Relaxed structures: Re(0001) on WO3(−101) (monoclinic tungsten trioxide structure)

The metal film is strained to fit the substrate, and the learned potential PET-MAD placed it. DFT then relaxed the substrate's upper half and the film's two nearest planes, with the rest of the film rigid.

The interface (96 O, 68 Re and 32 W atoms), relaxed in r2SCAN+rVV10:
196
Lattice="0 7.4324 0 -15.2388 0 0 0 0 35.6995" pbc="T T F"
O -11.168 0.102 5.5
O -3.549 0.102 5.5
O -10.736 3.643 5.501
O -3.116 3.643 5.501
W -11.04 0.087 7.182
W -3.421 0.087 7.182
W -10.818 3.783 7.18
W -3.199 3.783 7.18
O -10.7 5.615 7.352
O -3.081 5.615 7.352
O -11.15 1.896 7.521
O -3.531 1.896 7.521
O -9.256 0.184 7.977
O -1.636 0.184 7.977
O -9.154 3.516 8.002
O -1.534 3.516 8.002
O -12.568 3.947 8.006
O -4.948 3.947 8.006
O -12.684 7.19 8.013
O -5.064 7.19 8.013
O -13.097 1.789 9.605
O -5.478 1.789 9.605
O -14.658 3.962 9.605
O -7.039 3.962 9.605
O -14.818 7.053 9.626
O -7.199 7.053 9.626
O -9.336 5.498 9.701
O -1.716 5.498 9.701
W -12.655 3.512 9.832
W -5.035 3.512 9.832
W -9.236 7.284 9.821
W -1.616 7.284 9.821
W -8.735 3.585 9.886
W -1.115 3.585 9.886
W -13.09 7.227 9.907
W -5.47 7.227 9.907
O -10.971 0.192 10.033
O -3.351 0.192 10.033
O -8.686 1.796 10.076
O -1.067 1.796 10.076
O -10.899 3.38 10.058
O -3.28 3.38 10.058
O -12.616 5.517 10.191
O -4.997 5.517 10.191
O -13.131 0.277 11.705
O -5.512 0.277 11.705
O -13.153 3.433 11.713
O -5.533 3.433 11.713
O -8.776 3.978 11.703
O -1.157 3.978 11.703
O -8.792 7.16 11.707
O -1.172 7.16 11.707
O -10.873 0.377 13.228
O -3.254 0.377 13.228
O -10.969 3.509 13.229
O -3.35 3.509 13.229
O -12.62 5.64 13.18
O -5.001 5.64 13.18
O -8.666 1.931 13.272
O -1.046 1.931 13.272
W -8.751 0.159 13.502
W -1.131 0.159 13.502
W -13.065 3.93 13.497
W -5.446 3.93 13.497
W -12.588 0.213 13.574
W -4.968 0.213 13.574
W -9.283 3.876 13.569
W -1.663 3.876 13.569
O -9.352 5.66 13.785
O -1.731 5.658 13.802
O -13.028 1.939 13.873
O -5.407 1.942 13.872
O -14.78 4.085 13.866
O -7.16 4.086 13.866
O -14.68 7.238 13.872
O -7.062 7.24 13.869
O -9.338 0.312 15.393
O -1.712 0.341 15.387
O -9.266 3.513 15.422
O -1.674 3.461 15.401
O -12.443 4.024 15.382
O -4.817 4.035 15.377
O -12.455 7.227 15.402
O -4.855 7.233 15.407
O -14.727 0.026 16.922
O -7.125 0.027 16.913
O -14.652 3.748 16.931
O -7.013 3.752 16.932
O -12.721 1.892 17.04
O -5.114 1.895 17.044
O -1.438 5.606 16.969
O -9.034 5.613 17.07
W -12.973 0.014 17.188
W -9.22 0.048 17.188
W -5.374 0.019 17.209
W -1.614 0.032 17.177
W -8.768 3.738 17.212
W -1.169 3.728 17.183
W -12.524 3.755 17.184
W -4.925 3.761 17.168
O -8.94 1.896 17.501
O -1.321 1.885 17.519
O -12.8 5.606 17.473
O -5.194 5.607 17.49
O -3.207 3.748 17.64
O -10.938 0.043 17.67
O -3.327 0.038 17.658
O -10.806 3.749 17.66
O -13.175 3.58 19.131
O -0.895 4.071 19.142
O -0.957 7.178 19.116
O -8.528 7.301 19.15
O -13.311 0.24 19.179
O -5.76 0.257 19.165
O -5.581 3.566 19.157
O -8.337 3.973 19.199
W -14.637 3.791 20.124
W -14.803 0.068 20.169
O -15.045 1.922 20.154
W -7.186 0.068 20.281
W -6.913 3.786 20.288
O -14.443 5.646 20.459
O -7.262 1.943 20.579
O -6.78 5.659 20.56
O -14.409 3.54 21.988
O -8.2 7.336 21.999
O -15.055 0.194 22.123
O -6.111 3.707 22.165
Re -6.718 0.43 23.474
Re -9.361 0.955 23.472
Re -14.743 1.876 23.474
Re -4.901 2.601 23.485
Re -7.672 3.143 23.5
Re -12.986 3.962 23.523
Re -0.439 4.359 23.517
Re -5.749 5.342 23.486
Re -8.555 5.782 23.46
Re -13.815 6.613 23.517
Re -1.379 7.045 23.488
Re -4.048 0.03 23.58
Re -11.992 1.36 23.573
Re -2.303 2.233 23.552
Re -10.294 3.567 23.572
Re -3.049 4.884 23.556
Re -11.241 6.135 23.559
Re -15.081 0.209 25.581
Re -2.524 0.643 25.622
Re -5.229 1.093 25.63
Re -7.909 1.522 25.578
Re -10.603 1.96 25.649
Re -13.287 2.4 25.609
Re -0.74 2.832 25.595
Re -3.431 3.265 25.612
Re -6.105 3.707 25.573
Re -8.784 4.151 25.627
Re -14.186 5.03 25.596
Re -1.638 5.465 25.626
Re -4.33 5.883 25.628
Re -7.011 6.322 25.571
Re -9.695 6.772 25.583
Re -12.389 7.217 25.637
Re -11.484 4.587 25.654
Re -4.01 0.032 27.892
Re -6.699 0.469 27.892
Re -9.388 0.906 27.892
Re -12.077 1.343 27.892
Re -14.767 1.78 27.892
Re -2.217 2.218 27.892
Re -4.906 2.655 27.892
Re -7.595 3.092 27.892
Re -10.285 3.529 27.892
Re -12.974 3.966 27.892
Re -0.424 4.404 27.892
Re -3.113 4.841 27.892
Re -5.803 5.278 27.892
Re -8.492 5.715 27.892
Re -11.181 6.152 27.892
Re -13.87 6.59 27.892
Re -1.321 7.027 27.892
Re -15.065 0.177 30.117
Re -2.516 0.614 30.117
Re -5.205 1.052 30.117
Re -7.894 1.489 30.117
Re -10.583 1.926 30.117
Re -13.273 2.363 30.117
Re -0.723 2.8 30.117
Re -3.412 3.238 30.117
Re -6.101 3.675 30.117
Re -8.791 4.112 30.117
Re -11.48 4.549 30.117
Re -14.169 4.986 30.117
Re -1.619 5.424 30.117
Re -4.309 5.861 30.117
Re -6.998 6.298 30.117
Re -9.687 6.735 30.117
Re -12.376 7.172 30.117

The substrate's slab alone (96 O and 32 W atoms), relaxed in r2SCAN+rVV10:
128
Lattice="0 7.4324 0 -15.2388 0 0 0 0 35.6995" pbc="T T F"
O -11.168 0.102 5.5
O -3.549 0.102 5.5
O -10.736 3.643 5.501
O -3.116 3.643 5.501
W -11.04 0.087 7.182
W -3.421 0.087 7.182
W -10.818 3.783 7.18
W -3.199 3.783 7.18
O -10.7 5.615 7.352
O -3.081 5.615 7.352
O -11.15 1.896 7.521
O -3.531 1.896 7.521
O -9.256 0.184 7.977
O -1.636 0.184 7.977
O -9.154 3.516 8.002
O -1.534 3.516 8.002
O -12.568 3.947 8.006
O -4.948 3.947 8.006
O -12.684 7.19 8.013
O -5.064 7.19 8.013
O -13.097 1.789 9.605
O -5.478 1.789 9.605
O -14.658 3.962 9.605
O -7.039 3.962 9.605
O -14.818 7.053 9.626
O -7.199 7.053 9.626
O -9.336 5.498 9.701
O -1.716 5.498 9.701
W -12.655 3.512 9.832
W -5.035 3.512 9.832
W -9.236 7.284 9.821
W -1.616 7.284 9.821
W -8.735 3.585 9.886
W -1.115 3.585 9.886
W -13.09 7.227 9.907
W -5.47 7.227 9.907
O -10.971 0.192 10.033
O -3.351 0.192 10.033
O -8.686 1.796 10.076
O -1.067 1.796 10.076
O -10.899 3.38 10.058
O -3.28 3.38 10.058
O -12.616 5.517 10.191
O -4.997 5.517 10.191
O -13.131 0.277 11.705
O -5.512 0.277 11.705
O -13.153 3.433 11.713
O -5.533 3.433 11.713
O -8.776 3.978 11.703
O -1.157 3.978 11.703
O -8.792 7.16 11.707
O -1.172 7.16 11.707
O -10.873 0.377 13.228
O -3.254 0.377 13.228
O -10.969 3.509 13.229
O -3.35 3.509 13.229
O -12.62 5.64 13.18
O -5.001 5.64 13.18
O -8.666 1.931 13.272
O -1.046 1.931 13.272
W -8.751 0.159 13.502
W -1.131 0.159 13.502
W -13.065 3.93 13.497
W -5.446 3.93 13.497
W -12.588 0.213 13.574
W -4.968 0.213 13.574
W -9.283 3.876 13.569
W -1.663 3.876 13.569
O -14.786 4.1 13.812
O -7.166 4.101 13.812
O -9.373 5.648 13.78
O -1.754 5.648 13.78
O -14.68 7.218 13.816
O -7.061 7.218 13.816
O -13.05 1.923 13.855
O -5.43 1.924 13.855
O -9.245 0.269 15.377
O -1.624 0.27 15.378
O -9.23 3.435 15.371
O -1.611 3.434 15.371
O -12.526 3.963 15.358
O -4.907 3.962 15.358
O -12.494 7.174 15.356
O -4.875 7.176 15.356
O -8.702 5.517 16.897
O -1.082 5.516 16.895
O -14.687 0.2 17.033
O -7.068 0.2 17.033
O -12.395 1.792 16.998
O -4.776 1.793 17.001
O -14.619 3.364 17.03
O -6.999 3.366 17.031
W -8.755 3.508 17.248
W -1.136 3.506 17.247
W -12.458 3.58 17.179
W -4.839 3.583 17.179
W -9.193 7.223 17.175
W -1.573 7.221 17.176
W -12.955 7.281 17.242
W -5.335 7.283 17.244
O -13.067 5.496 17.35
O -10.762 3.969 17.447
O -3.142 3.97 17.447
O -5.446 5.497 17.351
O -9.208 1.787 17.474
O -1.59 1.787 17.475
O -10.918 7.034 17.456
O -3.299 7.034 17.457
O -12.968 0.178 19.087
O -5.351 0.176 19.09
O -12.869 3.524 19.062
O -5.25 3.524 19.065
O -8.671 3.94 19.076
O -1.052 3.943 19.075
O -8.781 7.197 19.067
O -1.159 7.196 19.067
O -14.856 1.896 19.553
O -7.238 1.892 19.562
O -14.417 5.617 19.708
O -6.803 5.613 19.704
W -14.748 0.087 19.89
W -7.133 0.08 19.893
W -14.536 3.786 19.887
W -6.917 3.78 19.889
O -14.862 0.098 21.573
O -7.246 0.086 21.576
O -14.452 3.654 21.566
O -6.829 3.656 21.569

The substrate's slab alone (96 O and 32 W atoms), relaxed in r2SCAN+rVV10:
128
Lattice="0 7.4324 0 -15.2388 0 0 0 0 35.6995" pbc="T T F"
O -11.168 0.102 5.5
O -3.549 0.102 5.5
O -10.736 3.643 5.501
O -3.116 3.643 5.501
W -11.04 0.087 7.182
W -3.421 0.087 7.182
W -10.818 3.783 7.18
W -3.199 3.783 7.18
O -10.7 5.615 7.352
O -3.081 5.615 7.352
O -11.15 1.896 7.521
O -3.531 1.896 7.521
O -9.256 0.184 7.977
O -1.636 0.184 7.977
O -9.154 3.516 8.002
O -1.534 3.516 8.002
O -12.568 3.947 8.006
O -4.948 3.947 8.006
O -12.684 7.19 8.013
O -5.064 7.19 8.013
O -13.097 1.789 9.605
O -5.478 1.789 9.605
O -14.658 3.962 9.605
O -7.039 3.962 9.605
O -14.818 7.053 9.626
O -7.199 7.053 9.626
O -9.336 5.498 9.701
O -1.716 5.498 9.701
W -12.655 3.512 9.832
W -5.035 3.512 9.832
W -9.236 7.284 9.821
W -1.616 7.284 9.821
W -8.735 3.585 9.886
W -1.115 3.585 9.886
W -13.09 7.227 9.907
W -5.47 7.227 9.907
O -10.971 0.192 10.033
O -3.351 0.192 10.033
O -8.686 1.796 10.076
O -1.067 1.796 10.076
O -10.899 3.38 10.058
O -3.28 3.38 10.058
O -12.616 5.517 10.191
O -4.997 5.517 10.191
O -13.131 0.277 11.705
O -5.512 0.277 11.705
O -13.153 3.433 11.713
O -5.533 3.433 11.713
O -8.776 3.978 11.703
O -1.157 3.978 11.703
O -8.792 7.16 11.707
O -1.172 7.16 11.707
O -10.873 0.377 13.228
O -3.254 0.377 13.228
O -10.969 3.509 13.229
O -3.35 3.509 13.229
O -12.62 5.64 13.18
O -5.001 5.64 13.18
O -8.666 1.931 13.272
O -1.046 1.931 13.272
W -8.751 0.159 13.502
W -1.131 0.159 13.502
W -13.065 3.93 13.497
W -5.446 3.93 13.497
W -12.588 0.213 13.574
W -4.968 0.213 13.574
W -9.283 3.876 13.569
W -1.663 3.876 13.569
O -14.786 4.099 13.807
O -7.166 4.099 13.807
O -9.372 5.649 13.765
O -1.753 5.649 13.765
O -14.676 7.221 13.807
O -7.056 7.221 13.807
O -13.043 1.924 13.858
O -5.424 1.924 13.858
O -9.24 0.246 15.372
O -1.62 0.246 15.372
O -9.231 3.458 15.368
O -1.612 3.458 15.368
O -12.537 3.981 15.368
O -4.917 3.981 15.368
O -12.506 7.159 15.361
O -4.887 7.159 15.361
O -13.049 1.796 16.89
O -5.43 1.796 16.89
O -9.356 5.507 17.011
O -1.736 5.507 17.011
O -14.75 7.08 17.025
O -7.13 7.08 17.025
O -14.683 3.912 17.051
O -7.063 3.912 17.051
W -12.565 3.501 17.169
W -4.946 3.501 17.169
W -12.994 7.218 17.242
W -5.374 7.218 17.242
W -9.295 7.295 17.193
W -1.676 7.295 17.193
W -8.798 3.563 17.253
W -1.179 3.563 17.253
O -8.69 1.778 17.365
O -1.07 1.778 17.365
O -10.835 3.321 17.441
O -3.216 3.321 17.441
O -10.99 0.252 17.462
O -3.371 0.252 17.462
O -12.542 5.501 17.462
O -4.923 5.501 17.462
O -13.075 0.223 19.069
O -5.456 0.223 19.069
O -12.967 3.477 19.061
O -5.348 3.477 19.061
O -8.783 3.893 19.1
O -1.164 3.893 19.1
O -8.876 7.236 19.074
O -1.257 7.236 19.074
O -14.505 5.61 19.554
O -6.886 5.61 19.554
O -14.943 1.896 19.709
O -7.324 1.896 19.709
W -14.825 0.066 19.891
W -7.206 0.066 19.891
W -14.616 3.8 19.889
W -6.997 3.8 19.889
O -14.495 3.81 21.57
O -6.876 3.81 21.57
O -14.902 7.368 21.571
O -7.283 7.368 21.571

The strained film alone (68 Re atoms), relaxed in r2SCAN+rVV10:
68
Lattice="0 7.4324 0 -15.2388 0 0 0 0 35.6995" pbc="T T F"
Re -0.841 0.085 23.946
Re -3.53 0.523 23.946
Re -6.22 0.96 23.946
Re -8.909 1.397 23.946
Re -11.598 1.834 23.946
Re -14.287 2.271 23.946
Re -1.738 2.709 23.946
Re -4.427 3.146 23.946
Re -7.116 3.583 23.946
Re -9.805 4.02 23.946
Re -12.494 4.457 23.946
Re -15.184 4.894 23.946
Re -2.634 5.332 23.946
Re -5.323 5.769 23.946
Re -8.012 6.206 23.946
Re -10.701 6.643 23.946
Re -13.391 7.08 23.946
Re -11.896 0.244 26.018
Re -14.585 0.681 26.018
Re -2.036 1.119 26.018
Re -4.725 1.556 26.018
Re -7.414 1.993 26.018
Re -10.103 2.43 26.018
Re -12.792 2.867 26.018
Re -0.243 3.305 26.018
Re -2.932 3.742 26.018
Re -5.621 4.179 26.018
Re -8.31 4.616 26.018
Re -10.999 5.053 26.018
Re -13.689 5.491 26.018
Re -1.139 5.928 26.018
Re -3.828 6.365 26.018
Re -6.518 6.802 26.018
Re -9.207 7.239 26.018
Re -0.824 0.071 28.298
Re -3.514 0.508 28.298
Re -6.203 0.945 28.298
Re -8.892 1.382 28.298
Re -11.581 1.82 28.298
Re -14.27 2.257 28.298
Re -1.721 2.694 28.298
Re -4.41 3.131 28.298
Re -7.099 3.568 28.298
Re -9.788 4.006 28.298
Re -12.478 4.443 28.298
Re -15.167 4.88 28.298
Re -2.617 5.317 28.298
Re -5.306 5.754 28.298
Re -7.996 6.191 28.298
Re -10.685 6.629 28.298
Re -13.374 7.066 28.298
Re -11.88 0.216 30.523
Re -14.569 0.654 30.523
Re -2.02 1.091 30.523
Re -4.709 1.528 30.523
Re -7.398 1.965 30.523
Re -10.087 2.402 30.523
Re -12.776 2.84 30.523
Re -0.227 3.277 30.523
Re -2.916 3.714 30.523
Re -5.605 4.151 30.523
Re -8.294 4.588 30.523
Re -10.984 5.026 30.523
Re -13.673 5.463 30.523
Re -1.123 5.9 30.523
Re -3.812 6.337 30.523
Re -6.502 6.774 30.523
Re -9.191 7.212 30.523
